Relaxed surfaces of IrN2 (P21/c)

Miller indices refer to the conventional cell with roughly a = 4.9 Å, b = 4.9 Å, c = 4.9 Å, beta = 108.3°. A slab's termination, or an adsorbate's site, needn't be the most stable one. Unless it was free, the lattice is the bulk crystal's, which may come from another functional.

A (100) slab (12 Ir and 24 N atoms), relaxed in r2SCAN+rVV10:
36
Lattice="4.8282 0 0 0 4.8892 0 0 0 26.739" pbc="T T F"
N 2.421 0.459 7.386
N 0.006 1.986 7.386
N 3.941 2.902 7.539
N 1.527 4.432 7.539
Ir 4.382 0.023 7.647
Ir 1.968 2.421 7.647
N 3.735 0.432 9.654
N 1.321 2.013 9.654
Ir 0.839 0.017 9.991
Ir 3.253 2.428 9.991
N 0.413 2.924 10.17
N 2.827 4.41 10.17
N 0.401 0.471 11.924
N 2.815 1.974 11.924
Ir 2.36 0.002 12.156
Ir 4.774 2.443 12.156
N 1.924 2.88 12.556
N 4.338 4.454 12.556
N 2.297 0.435 14.183
N 4.712 2.009 14.183
Ir 1.861 2.446 14.583
Ir 4.276 4.887 14.583
N 3.82 2.915 14.815
N 1.406 4.419 14.815
N 3.808 0.479 16.569
N 1.394 1.965 16.569
Ir 3.382 2.461 16.748
Ir 0.968 4.872 16.748
N 0.487 2.876 17.085
N 2.901 4.457 17.085
Ir 4.668 2.468 19.092
Ir 2.254 4.866 19.092
N 0.28 0.457 19.2
N 2.694 1.987 19.2
N 1.801 2.903 19.352
N 4.215 4.431 19.353

A (100) slab (12 Ir and 24 N atoms), relaxed in r2SCAN+rVV10:
36
Lattice="4.8685 0 0 0 4.8892 0 0 0 26.3919" pbc="T T F"
N 0.765 0.457 7.234
N 3.2 1.988 7.234
N 2.301 2.9 7.389
N 4.735 4.433 7.389
Ir 2.742 0.024 7.487
Ir 0.308 2.42 7.487
N 2.108 0.43 9.491
N 4.542 2.015 9.491
Ir 4.056 0.016 9.823
Ir 1.621 2.429 9.823
N 3.626 2.922 10.003
N 1.192 4.411 10.003
N 3.616 0.468 11.754
N 1.182 1.976 11.754
Ir 0.721 0.002 11.985
Ir 3.155 2.442 11.985
N 0.28 2.879 12.38
N 2.714 4.455 12.38
N 0.656 0.435 14.012
N 3.091 2.01 14.012
Ir 0.216 2.447 14.406
Ir 2.65 4.887 14.406
N 2.189 2.913 14.638
N 4.623 4.421 14.638
N 2.179 0.478 16.389
N 4.613 1.967 16.389
Ir 1.749 2.46 16.569
Ir 4.183 4.873 16.569
N 3.697 2.874 16.901
N 1.262 4.459 16.901
Ir 3.063 2.469 18.905
Ir 0.629 4.865 18.905
N 3.504 0.456 19.003
N 1.07 1.989 19.003
N 0.171 2.901 19.158
N 2.605 4.432 19.158

A (001) slab (20 Ir and 40 N atoms), relaxed in r2SCAN+rVV10 with the first 24 atoms held:
60
Lattice="4.8282 0 0 0 4.8892 0 0 0 35.9955" pbc="T T F"
N 4.648 2.018 14.102
N 2.122 0.479 14.296
Ir 4.109 4.887 14.389
Ir 1.771 2.443 14.664
N 3.758 2.924 14.757
N 1.233 4.463 14.951
N 3.892 0.427 16.417
N 1.367 1.965 16.61
Ir 3.354 2.446 16.703
Ir 1.016 0.002 16.978
N 3.003 4.41 17.071
N 0.477 2.871 17.265
N 3.137 2.018 18.731
N 0.612 0.479 18.924
Ir 2.599 4.887 19.017
Ir 0.26 2.443 19.292
N 2.247 2.924 19.386
N 4.55 4.463 19.579
N 2.382 0.427 21.045
N 4.685 1.965 21.238
Ir 1.844 2.446 21.331
Ir 4.333 0.002 21.607
N 1.492 4.41 21.7
N 3.795 2.871 21.893
N 2.157 0.491 7.37
N 4.537 2.035 7.42
Ir 1.662 2.444 7.6
N 3.638 2.946 7.622
Ir 4.035 0.075 7.671
N 1.229 4.456 7.678
N 1.257 2.02 9.563
N 3.624 0.449 9.665
Ir 0.762 0.011 9.813
Ir 3.171 2.434 10.008
N 0.364 2.937 10.127
N 2.723 4.45 10.273
N 0.564 0.427 11.81
N 2.883 1.986 11.966
Ir 0.04 2.445 12.099
Ir 2.518 0.007 12.339
N 4.511 4.405 12.453
N 1.996 2.88 12.625
N 1.618 2.009 23.37
N 3.932 0.484 23.543
Ir 1.097 4.882 23.657
Ir 3.574 2.444 23.897
N 0.731 2.903 24.03
N 3.051 4.462 24.185
N 0.891 0.439 25.722
N 3.25 1.952 25.868
Ir 0.444 2.455 25.987
Ir 2.852 4.879 26.183
N 4.818 4.44 26.331
N 2.357 2.869 26.432
N 2.385 0.433 28.318
Ir 4.408 4.815 28.324
N 4.805 1.943 28.373
Ir 1.953 2.445 28.396
N 3.906 2.854 28.576
N 1.458 4.399 28.625

A (100) slab (20 Ir and 40 N atoms), relaxed in r2SCAN+rVV10 with the first 24 atoms held:
60
Lattice="4.8685 0 0 0 4.8892 0 0 0 35.5718" pbc="T T F"
N 0.652 0.427 13.999
N 3.086 2.018 13.999
Ir 0.213 2.446 14.422
Ir 2.647 4.887 14.422
N 2.188 2.924 14.642
N 4.622 4.41 14.642
N 2.119 0.479 16.34
N 4.553 1.965 16.34
Ir 4.094 0.002 16.56
Ir 1.66 2.443 16.56
N 3.655 2.871 16.983
N 1.22 4.463 16.983
N 4.023 0.427 18.589
N 1.588 2.018 18.589
Ir 3.583 2.446 19.012
Ir 1.149 4.887 19.012
N 0.69 2.924 19.232
N 3.124 4.41 19.232
N 0.621 0.479 20.93
N 3.055 1.965 20.93
Ir 2.596 0.002 21.15
Ir 0.162 2.443 21.15
N 2.157 2.871 21.573
N 4.591 4.463 21.573
N 0.755 0.457 7.236
N 3.189 1.988 7.236
N 2.29 2.901 7.394
N 4.724 4.433 7.394
Ir 2.731 0.025 7.487
Ir 0.296 2.42 7.487
N 2.103 0.43 9.489
N 4.537 2.015 9.489
Ir 4.051 0.016 9.821
Ir 1.616 2.429 9.821
N 3.621 2.923 10.002
N 1.186 4.411 10.002
N 3.613 0.468 11.754
N 1.179 1.976 11.754
Ir 0.718 0.004 11.983
Ir 3.152 2.441 11.983
N 0.277 2.879 12.383
N 2.712 4.454 12.383
N 2.531 0.435 23.189
N 0.097 2.01 23.189
Ir 2.091 2.448 23.589
Ir 4.525 4.886 23.589
N 4.064 2.913 23.818
N 1.63 4.421 23.818
N 4.057 0.478 25.57
N 1.622 1.966 25.57
Ir 3.627 2.46 25.751
Ir 1.193 4.874 25.751
N 0.706 2.874 26.083
N 3.14 4.46 26.083
Ir 0.078 2.469 28.084
Ir 2.512 4.865 28.084
N 0.519 0.456 28.178
N 2.953 1.988 28.178
N 2.054 2.901 28.335
N 4.488 4.433 28.335
